Relaxed crystal structures

VGe2 (P6222), relaxed in r2SCAN+rVV10:
{"group": "P6_222", "cell": {"a": 4.759, "c": 6.566}, "sites": [["V", "3d", 0.5, 0, 0.5], ["Ge", "6j", 0.1662, 0.3324, 0.5]]}

VAl3 (I4/mmm), relaxed in r2SCAN+rVV10:
{"group": "I4/mmm", "cell": {"a": 3.739, "c": 8.229}, "sites": [["V", "2a", 0, 0, 0], ["Al", "2b", 0, 0, 0.5], ["Al", "4d", 0, 0.5, 0.25]]}

VGa3 (I4/mmm), relaxed in r2SCAN+rVV10:
{"group": "I4/mmm", "cell": {"a": 3.687, "c": 8.38}, "sites": [["V", "2a", 0, 0, 0], ["Ga", "2b", 0, 0, 0.5], ["Ga", "4d", 0, 0.5, 0.25]]}

TiVGa6 (P4/mmm), relaxed in r2SCAN+rVV10:
{"group": "P4/mmm", "cell": {"a": 3.714, "c": 8.557}, "sites": [["V", "1a", 0, 0, 0], ["Ti", "1d", 0.5, 0.5, 0.5], ["Ga", "1b", 0, 0, 0.5], ["Ga", "1c", 0.5, 0.5, 0], ["Ga", "4i", 0, 0.5, 0.2457]]}

VGa2Al (I4/mmm), relaxed in r2SCAN+rVV10:
{"group": "I4/mmm", "cell": {"a": 3.705, "c": 8.23}, "sites": [["V", "2a", 0, 0, 0], ["Al", "2b", 0, 0, 0.5], ["Ga", "4d", 0, 0.5, 0.25]]}

VGaAl2 (I4/mmm), relaxed in r2SCAN+rVV10:
{"group": "I4/mmm", "cell": {"a": 3.719, "c": 8.286}, "sites": [["V", "2a", 0, 0, 0], ["Ga", "2b", 0, 0, 0.5], ["Al", "4d", 0, 0.5, 0.25]]}

VGa2Al (I-4m2), relaxed in r2SCAN+rVV10:
{"group": "I-4m2", "cell": {"a": 3.691, "c": 8.351}, "sites": [["V", "2a", 0, 0, 0], ["Ga", "2b", 0, 0, 0.5], ["Ga", "2c", 0, 0.5, 0.25], ["Al", "2d", 0, 0.5, 0.75]]}

V2Ga5 (P4/mbm), relaxed in r2SCAN+rVV10:
{"group": "P4/mbm", "cell": {"a": 8.918, "c": 2.689}, "sites": [["V", "4h", 0.1798, 0.6798, 0.5], ["Ga", "2d", 0, 0.5, 0], ["Ga", "8i", 0.06, 0.2037, 0]]}

VGaAl2 (I-4m2), relaxed in r2SCAN+rVV10:
{"group": "I-4m2", "cell": {"a": 3.709, "c": 8.252}, "sites": [["V", "2a", 0, 0, 0], ["Al", "2b", 0, 0, 0.5], ["Ga", "2c", 0, 0.5, 0.25], ["Al", "2d", 0, 0.5, 0.75]]}

VGaAl2 (I4/mmm), relaxed in r2SCAN+rVV10:
{"group": "I4/mmm", "cell": {"a": 3.769, "c": 16.178}, "sites": [["V", "4e", 0, 0, 0.123], ["Ga", "4e", 0, 0, 0.3784], ["Al", "4c", 0, 0.5, 0], ["Al", "4d", 0, 0.5, 0.25]]}
